Relaxed point defects in HfGe2O6 (P42/mnm)

Each is one defect in a periodic cell, named by the atoms that it adds and removes. Nearby atoms may have rearranged, and its site needn't be the most stable one. Unless it was free, the lattice is the bulk crystal's, which may come from another functional.

Ge in place of one O atom (Ge21Hf10O59, charge +4), loosely relaxed in r2SCAN:
90
Lattice="4.5692 0 -8.9561 9.1384 4.5692 0 4.5692 -9.1384 0" pbc="T T T"
O 10.637 -7.657 -8.912
O 7.716 -6.033 -8.922
O 10.621 -3.146 -8.934
O 7.67 -1.439 -8.932
O 15.148 1.483 -8.931
O 12.248 3.124 -8.908
Ge 11.731 -6.829 -7.611
Ge 6.864 -2.298 -7.451
Ge 11.486 -2.263 -7.479
Ge 15.887 -2.232 -7.51
Ge 11.348 2.217 -7.48
O 14.6 -5.522 -7.385
O 8.228 -3.652 -7.371
O 12.812 -3.657 -7.374
O 10.083 -0.95 -7.373
O 14.659 -0.876 -7.368
O 8.189 0.84 -7.372
O 12.761 0.919 -7.379
O 8.35 -8.163 -7.263
O 10.027 -5.548 -7.316
O 5.5 -0.881 -7.288
Ge 9.446 -7.009 -6.181
O 7.889 -5.998 -6.053
O 12.342 -5.971 -6.115
O 5.911 -3.185 -6.056
O 10.582 -3.15 -6.054
O 15.112 -3.215 -6.106
O 12.391 -1.355 -6.08
O 10.442 1.311 -6.086
Ge 13.745 -4.564 -5.993
Ge 9.204 -4.295 -5.954
O 7.806 -1.409 -6.046
Ge 9.152 -0.072 -5.966
Ge 13.684 0.034 -5.979
O 12.18 3.081 -6.026
Ge 4.405 -0.428 -5.897
O 8.325 -8.31 -4.587
O 10.002 -5.438 -4.592
O 5.421 -5.381 -4.503
O 8.343 -3.723 -4.455
O 12.922 -3.727 -4.491
O 5.403 -0.867 -4.455
O 8.289 0.801 -4.496
O 12.858 0.82 -4.465
O 9.906 3.669 -4.481
Hf 6.743 -6.875 -4.441
Hf 6.862 -2.316 -4.449
Hf 11.509 -2.22 -4.448
O 10.009 -0.815 -4.45
Hf 11.276 2.118 -4.408
Hf 7.081 2.386 -4.359
O 7.821 -5.962 -2.963
Ge 9.173 -4.594 -2.989
Ge 4.595 -4.547 -2.983
Ge 13.737 -4.547 -2.976
O 3.18 -1.367 -2.952
Ge 9.116 -0.065 -2.954
Ge 4.569 0.011 -2.985
O 5.934 1.39 -2.969
O 5.957 -7.809 -2.883
O 5.944 -3.232 -2.882
O 10.553 -3.24 -2.931
O 7.779 -1.377 -2.892
O 12.395 -1.341 -2.859
O 12.384 -5.888 -2.802
O 10.445 1.322 -2.791
O 5.534 -5.51 -1.592
O 10.087 -5.501 -1.6
O 8.243 -3.656 -1.613
O 3.657 -3.628 -1.567
O 12.835 -3.621 -1.565
O 10.069 -0.967 -1.554
O 5.502 -0.947 -1.62
O 3.658 0.909 -1.589
O 8.167 0.911 -1.584
O 10.094 3.663 -1.577
Ge 6.901 -6.856 -1.527
Ge 2.304 -2.269 -1.473
Ge 6.88 -2.314 -1.486
Ge 11.454 -2.288 -1.501
Ge 6.824 2.268 -1.46
O 7.772 -5.988 -0.106
Hf 4.582 -4.571 -0.052
Hf 9.186 -4.514 -0.029
O 10.661 -3.151 -0.009
O 7.714 -1.46 -0.017
Hf 4.621 -0.099 -0.027
Hf 0.04 -0.034 -0.032
Hf 9.133 0.041 -0.018
O 5.979 1.438 -0.015

Ge in place of one O atom (Ge21Hf10O59, charge +6), loosely relaxed in r2SCAN:
90
Lattice="4.5692 0 -8.9561 9.1384 4.5692 0 4.5692 -9.1384 0" pbc="T T T"
O 7.686 -6.031 -8.882
O 10.652 -3.19 -8.92
O 7.686 -1.469 -8.949
O 12.186 3.214 -8.899
Ge 11.686 -6.801 -7.651
Ge 6.91 -2.388 -7.477
Ge 11.498 -2.224 -7.496
Ge 15.711 -2.099 -7.547
Ge 11.319 2.247 -7.482
O 14.51 -5.583 -7.406
O 8.324 -3.683 -7.375
O 12.865 -3.585 -7.374
O 5.508 -1.142 -7.406
O 10.051 -0.984 -7.387
O 14.477 -0.858 -7.397
O 8.143 0.871 -7.354
O 12.781 1.035 -7.371
O 9.923 -5.782 -7.19
O 8.942 -8.225 -6.993
O 15.209 -3.335 -6.223
O 7.572 -5.972 -6.056
O 12.259 -5.927 -6.142
O 7.817 -1.429 -6.073
O 12.321 -1.272 -6.089
O 10.463 1.298 -6.077
Ge 13.73 -4.577 -6.035
Ge 9.329 -4.26 -5.998
O 5.971 -3.257 -6.026
O 10.733 -3.224 -6.039
Ge 4.546 -0.611 -5.977
Ge 9.179 -0.092 -5.98
Ge 13.631 0.105 -5.981
O 12.118 3.209 -6.022
Ge 9.054 -6.899 -5.796
O 9.959 -5.727 -4.715
O 8.405 -8.138 -4.57
Hf 6.431 -6.966 -4.461
O 5.295 -5.38 -4.502
O 8.457 -3.774 -4.491
O 13.259 -3.488 -4.493
Hf 6.943 -2.334 -4.46
O 10.002 -0.885 -4.461
O 5.455 -0.834 -4.477
O 8.331 0.753 -4.5
O 12.853 0.903 -4.461
O 9.611 3.494 -4.454
Hf 11.569 -2.188 -4.429
Hf 11.274 2.176 -4.4
Hf 7.323 2.42 -4.32
O 7.713 -5.947 -3.051
Ge 4.582 -4.495 -2.981
O 10.598 -3.32 -2.974
O 3.16 -1.283 -2.976
Ge 9.16 -0.108 -2.955
Ge 4.622 0.087 -2.988
O 6.031 1.421 -3.007
Ge 9.088 -4.616 -2.946
Ge 13.743 -4.536 -2.901
O 5.97 -3.231 -2.911
O 7.773 -1.365 -2.89
O 6.051 -7.944 -2.806
O 12.342 -1.284 -2.829
O 10.509 1.28 -2.806
O 12.297 -5.724 -2.73
O 8.208 1.005 -1.653
Ge 6.939 -6.84 -1.562
O 5.503 -5.548 -1.643
O 9.979 -5.545 -1.6
O 8.238 -3.625 -1.624
O 5.482 -0.932 -1.633
O 3.752 0.994 -1.587
O 3.725 -3.612 -1.548
O 12.887 -3.554 -1.531
Ge 2.328 -2.294 -1.474
Ge 6.844 -2.291 -1.49
Ge 11.439 -2.288 -1.508
O 10.027 -1.004 -1.527
Ge 6.787 2.301 -1.451
O 10.052 3.594 -1.514
O 7.668 -5.878 -0.109
Hf 4.624 -4.639 -0.07
Hf 9.047 0.137 -0.06
O 6.118 -7.67 -0.011
Hf 9.163 -4.483 -0.034
O 10.692 -3.176 -0.013
O 7.671 -1.413 -0.039
Hf 4.587 -0.083 -0.027
Hf 0.068 -0.001 -0.001
O 10.691 1.341 -0.002
O 6.026 1.4 -0.014

Ge in place of one O atom (Ge21Hf10O59, charge -2), loosely relaxed in r2SCAN:
90
Lattice="4.5692 0 -8.9561 9.1384 4.5692 0 4.5692 -9.1384 0" pbc="T T T"
O 12.142 3.155 -8.954
O 12.252 -5.992 -8.947
Hf 13.711 -4.51 -8.916
O 10.576 -3.086 -8.934
O 7.676 -1.479 -8.944
O 12.208 -1.408 -8.95
O 10.605 1.314 -8.837
O 8.338 -7.835 -7.578
O 5.437 -1.16 -7.567
Ge 11.615 -6.956 -7.479
Ge 6.868 -2.33 -7.466
Ge 15.937 -2.151 -7.507
Ge 11.357 2.216 -7.464
O 14.56 -5.527 -7.384
O 12.762 -3.589 -7.354
Ge 11.414 -2.26 -7.441
O 14.565 -0.92 -7.388
O 8.372 0.908 -7.367
O 12.817 0.941 -7.357
O 9.902 -5.391 -7.297
O 8.254 -3.528 -7.345
O 10.03 -0.957 -7.329
Ge 9.629 -7.344 -6.199
O 15.132 -3.211 -6.152
O 12.246 3.219 -6.225
O 12.323 -1.313 -6.072
O 12.366 -5.891 -5.964
O 7.657 -5.757 -6.04
Ge 13.719 -4.577 -5.96
O 5.963 -3.256 -6.048
O 10.516 -3.165 -6.015
O 7.645 -1.253 -6.03
Ge 13.72 -0.009 -5.955
O 10.572 1.37 -5.964
Ge 9.118 -4.428 -5.921
Ge 4.677 -0.487 -5.936
Ge 9.22 0.054 -5.927
Hf 6.911 -6.93 -4.517
O 5.392 -5.465 -4.47
O 8.27 -3.641 -4.451
O 13.017 -3.583 -4.526
Hf 11.492 -2.259 -4.458
O 9.962 -0.865 -4.477
O 12.857 0.784 -4.473
O 8.366 0.908 -4.491
O 10.059 3.779 -4.503
O 9.991 -5.246 -4.403
Hf 6.83 -2.237 -4.443
O 4.905 -1.461 -4.397
O 3.339 0.473 -4.351
Hf 11.621 2.451 -4.437
Hf 11.464 -6.76 -4.251
O 5.836 0.806 -3.732
O 12.461 -5.66 -2.994
Ge 4.596 -4.58 -2.982
Ge 9.105 -4.468 -2.956
Ge 13.802 -4.487 -3.014
Ge 4.469 -0.078 -3.011
Ge 9.204 0.031 -3.008
O 10.575 1.362 -2.962
O 5.947 -7.726 -2.881
O 7.776 -5.906 -2.935
O 5.976 -3.276 -2.871
O 10.508 -3.14 -2.898
O 7.756 -1.322 -2.91
O 12.355 -1.314 -2.881
O 3.132 -1.369 -2.687
O 9.942 -5.312 -1.564
O 3.682 -3.635 -1.589
O 8.184 -3.562 -1.555
O 12.811 -3.536 -1.571
O 5.503 -0.942 -1.615
O 10.05 -0.936 -1.598
O 8.359 0.924 -1.638
O 3.796 0.999 -1.599
O 10.02 3.611 -1.568
Ge 6.892 -6.844 -1.51
O 5.506 -5.502 -1.546
Ge 2.222 -2.359 -1.462
Ge 6.847 -2.272 -1.49
Ge 11.417 -2.231 -1.495
Ge 6.724 2.269 -1.489
O 6.142 -7.828 -0.152
Hf 13.67 -4.56 -0.054
O 3.01 -5.841 -0.034
Hf 4.581 -4.555 0.001
O 10.6 -3.076 -0.002
Hf 4.574 -0.086 -0.028
Hf 9.069 0.042 -0.029
O 10.657 1.324 -0.006

Ge in place of one O atom (Ge21Hf10O59, charge +3, atomic moments summing to 0.8 μB), loosely relaxed in r2SCAN:
90
Lattice="4.5692 0 -8.9561 9.1384 4.5692 0 4.5692 -9.1384 0" pbc="T T T"
O 7.68 -6.001 -8.943
O 10.616 -3.14 -8.934
O 7.656 -1.424 -8.936
O 15.112 1.519 -8.93
O 12.26 3.102 -8.926
Ge 11.744 -6.954 -7.567
Ge 11.493 -2.278 -7.469
Ge 15.877 -2.24 -7.521
Ge 11.376 2.221 -7.475
O 8.293 -8.104 -7.402
O 14.639 -5.518 -7.39
O 12.812 -3.657 -7.374
O 8.183 -3.611 -7.371
Ge 6.85 -2.268 -7.442
O 10.112 -0.967 -7.359
O 14.659 -0.868 -7.365
O 8.3 0.801 -7.382
O 12.766 0.91 -7.376
O 9.931 -5.428 -7.287
O 5.505 -0.832 -7.271
Ge 9.493 -7.02 -6.383
O 7.885 -6.035 -6.058
O 12.408 -5.952 -6.086
O 5.896 -3.165 -6.051
O 15.101 -3.217 -6.111
O 12.399 -1.361 -6.071
O 10.482 1.317 -6.063
Ge 13.75 -4.575 -5.986
Ge 9.168 -4.291 -5.956
O 10.563 -3.144 -6.041
O 7.807 -1.394 -6.032
Ge 9.186 -0.075 -5.959
Ge 13.691 0.034 -5.97
O 12.248 3.109 -6.043
Ge 4.43 -0.315 -5.844
O 10.001 -5.423 -4.577
O 8.2 -8.396 -4.464
O 5.423 -5.385 -4.498
O 12.917 -3.726 -4.485
O 8.282 0.802 -4.506
O 12.864 0.822 -4.459
O 9.963 3.714 -4.473
Hf 6.77 -6.884 -4.449
O 8.315 -3.734 -4.449
Hf 6.853 -2.299 -4.447
Hf 11.509 -2.23 -4.449
O 5.414 -0.853 -4.418
O 10.006 -0.827 -4.447
Hf 11.324 2.175 -4.412
Hf 7.042 2.389 -4.38
Ge 4.597 -4.556 -2.981
Ge 9.174 -4.606 -2.991
Ge 13.737 -4.534 -2.983
Ge 4.555 0.009 -2.961
Ge 9.119 -0.049 -2.967
O 5.927 1.385 -2.957
O 5.934 -7.78 -2.88
O 7.818 -5.969 -2.94
O 5.945 -3.236 -2.881
O 10.539 -3.237 -2.93
O 3.2 -1.39 -2.906
O 7.798 -1.388 -2.891
O 12.392 -1.348 -2.859
O 12.377 -5.897 -2.835
O 10.45 1.327 -2.829
O 5.528 -5.494 -1.577
O 10.089 -5.508 -1.593
O 8.237 -3.678 -1.606
O 3.638 -3.629 -1.568
O 12.808 -3.641 -1.56
O 5.53 -0.962 -1.626
O 10.069 -0.948 -1.566
O 3.676 0.9 -1.56
O 8.174 0.911 -1.592
O 10.079 3.643 -1.618
Ge 6.891 -6.869 -1.513
Ge 2.294 -2.278 -1.476
Ge 6.894 -2.329 -1.488
Ge 11.442 -2.292 -1.5
Ge 6.823 2.258 -1.466
O 7.75 -6.023 -0.056
O 6.066 -7.72 -0.048
Hf 4.564 -4.557 -0.048
Hf 9.168 -4.55 -0.015
O 10.601 -3.125 -0.024
O 7.719 -1.465 -0.015
Hf 0.06 -0.071 -0.045
Hf 4.66 -0.134 -0.031
Hf 9.134 0.032 -0.019
O 5.998 1.423 -0.008

Ge in place of one O atom (Ge21Hf10O59, charge +1, atomic moments summing to 0.8 μB), loosely relaxed in r2SCAN:
90
Lattice="4.5692 0 -8.9561 9.1384 4.5692 0 4.5692 -9.1384 0" pbc="T T T"
O 10.593 -3.12 -8.94
O 12.24 3.115 -8.949
O 8.278 -7.884 -7.675
Ge 11.661 -6.988 -7.544
Ge 6.834 -2.276 -7.471
Ge 11.466 -2.276 -7.467
Ge 15.899 -2.198 -7.55
Ge 11.388 2.234 -7.48
O 14.653 -5.502 -7.395
O 8.155 -3.603 -7.355
O 12.804 -3.629 -7.376
O 10.106 -0.953 -7.355
O 5.508 -0.945 -7.398
O 14.631 -0.866 -7.352
O 8.33 0.831 -7.385
O 12.76 0.91 -7.387
O 9.871 -5.419 -7.297
Ge 9.555 -7.186 -6.404
O 12.439 -5.902 -6.072
O 10.518 -3.151 -6.054
O 15.12 -3.214 -6.138
O 12.37 -1.351 -6.062
O 12.284 3.137 -6.067
O 7.872 -6.022 -6.034
Ge 13.748 -4.556 -5.984
O 5.884 -3.174 -6.048
O 7.777 -1.366 -6.046
Ge 9.176 -0.048 -5.96
Ge 13.682 0.033 -5.961
O 10.488 1.339 -6.046
Ge 9.128 -4.363 -5.947
Ge 4.505 -0.273 -5.807
Hf 6.788 -6.913 -4.459
O 5.406 -5.393 -4.491
O 10.016 -5.316 -4.497
O 12.905 -3.702 -4.491
Hf 6.845 -2.29 -4.465
Hf 11.462 -2.25 -4.462
O 9.97 -0.83 -4.462
O 8.237 0.811 -4.521
O 12.863 0.845 -4.465
O 9.992 3.772 -4.468
Hf 11.534 -6.729 -4.446
O 8.28 -3.724 -4.45
Hf 11.367 2.256 -4.423
O 8.106 -8.433 -4.3
O 5.375 -0.905 -4.339
Ge 4.584 -4.558 -2.985
Ge 9.147 -4.579 -2.98
Ge 13.711 -4.52 -2.979
Ge 9.089 -0.015 -2.993
O 5.881 -7.739 -2.877
O 7.79 -5.944 -2.929
O 12.346 -5.893 -2.875
O 5.946 -3.238 -2.882
O 10.498 -3.198 -2.916
O 3.19 -1.402 -2.856
O 7.776 -1.377 -2.897
O 12.363 -1.337 -2.893
Ge 4.542 0.023 -2.923
O 10.433 1.343 -2.891
O 5.918 1.394 -2.947
O 5.5 -5.482 -1.566
O 10.067 -5.492 -1.585
O 8.214 -3.668 -1.59
O 3.632 -3.632 -1.597
O 12.76 -3.629 -1.585
O 5.532 -0.95 -1.601
O 10.024 -0.921 -1.615
O 8.168 0.927 -1.593
O 10.039 3.629 -1.628
Ge 6.872 -6.855 -1.516
Ge 2.268 -2.294 -1.491
Ge 6.875 -2.317 -1.494
Ge 11.411 -2.261 -1.517
O 3.682 0.923 -1.53
Ge 6.817 2.274 -1.486
O 6.084 -7.773 -0.142
O 2.989 -5.859 -0.058
O 7.706 -6.01 -0.021
Hf 9.156 -4.558 -0.001
Hf 4.545 -4.543 -0.031
O 10.541 -3.07 -0.043
O 3.114 -1.465 -0.007
O 7.707 -1.464 -0.013
Hf 4.631 -0.114 -0.02
Hf 0.038 -0.039 -0.037
Hf 9.133 0.014 -0.03
O 5.999 1.427 -0.011
O 10.566 1.457 -0.016

Ge in place of one O atom (Ge21Hf10O59, charge +5, atomic moments summing to 0.7 μB), loosely relaxed in r2SCAN:
90
Lattice="4.5692 0 -8.9561 9.1384 4.5692 0 4.5692 -9.1384 0" pbc="T T T"
O 15.267 -3.175 -8.954
O 10.672 -7.679 -8.946
O 7.7 -6.027 -8.903
O 10.641 -3.177 -8.926
O 7.676 -1.45 -8.941
O 15.195 1.429 -8.939
O 12.225 3.159 -8.903
Ge 11.698 -6.808 -7.634
Ge 6.877 -2.326 -7.459
Ge 11.486 -2.248 -7.485
Ge 15.817 -2.163 -7.517
Ge 11.333 2.23 -7.479
O 14.562 -5.544 -7.388
O 8.27 -3.662 -7.383
O 12.836 -3.623 -7.37
O 10.064 -0.968 -7.385
O 14.58 -0.874 -7.379
O 8.165 0.862 -7.36
O 12.773 0.973 -7.374
O 9.997 -5.696 -7.272
O 5.519 -0.975 -7.323
O 8.546 -8.188 -7.16
O 7.773 -5.969 -6.061
O 12.303 -5.947 -6.135
O 15.159 -3.258 -6.142
O 10.632 -3.187 -6.051
O 7.815 -1.42 -6.053
O 12.355 -1.319 -6.083
O 10.456 1.297 -6.083
Ge 9.302 -6.957 -5.953
Ge 13.735 -4.568 -6.005
Ge 9.228 -4.262 -5.969
O 5.945 -3.226 -6.044
Ge 9.163 -0.082 -5.974
Ge 13.659 0.061 -5.982
O 12.142 3.138 -6.018
Ge 4.445 -0.474 -5.947
O 9.949 -5.569 -4.673
O 8.43 -8.192 -4.64
O 5.361 -5.394 -4.502
O 8.389 -3.731 -4.456
O 13.025 -3.642 -4.49
Hf 6.883 -2.315 -4.454
O 5.403 -0.864 -4.472
O 10 -0.847 -4.453
O 8.314 0.782 -4.493
O 12.861 0.851 -4.463
O 9.766 3.569 -4.472
Hf 6.638 -6.886 -4.446
Hf 11.528 -2.209 -4.441
Hf 11.278 2.135 -4.402
Hf 7.199 2.398 -4.353
O 7.782 -5.95 -3
Ge 9.138 -4.597 -2.961
Ge 4.584 -4.529 -2.98
Ge 13.738 -4.545 -2.953
O 3.175 -1.321 -2.971
Ge 9.136 -0.088 -2.951
Ge 4.617 0.036 -2.983
O 5.984 1.404 -2.989
O 6.001 -7.872 -2.872
O 10.571 -3.287 -2.948
O 5.956 -3.237 -2.893
O 7.77 -1.369 -2.891
O 12.344 -5.819 -2.767
O 12.364 -1.316 -2.847
O 10.48 1.296 -2.792
O 5.521 -5.536 -1.615
O 10.04 -5.521 -1.598
O 3.69 -3.622 -1.554
O 8.245 -3.639 -1.611
O 12.863 -3.59 -1.557
O 5.496 -0.944 -1.616
O 3.706 0.945 -1.605
O 8.186 0.949 -1.611
O 10.076 3.634 -1.554
Ge 6.919 -6.858 -1.542
Ge 2.313 -2.275 -1.474
Ge 6.867 -2.306 -1.483
Ge 11.45 -2.29 -1.502
O 10.047 -0.994 -1.538
Ge 6.807 2.281 -1.454
O 7.737 -5.948 -0.114
Hf 4.605 -4.605 -0.06
Hf 9.18 -4.498 -0.024
O 7.693 -1.439 -0.023
Hf 4.597 -0.083 -0.023
Hf 0.047 -0.011 -0.017
Hf 9.093 0.082 -0.034
O 5.996 1.423 -0.012
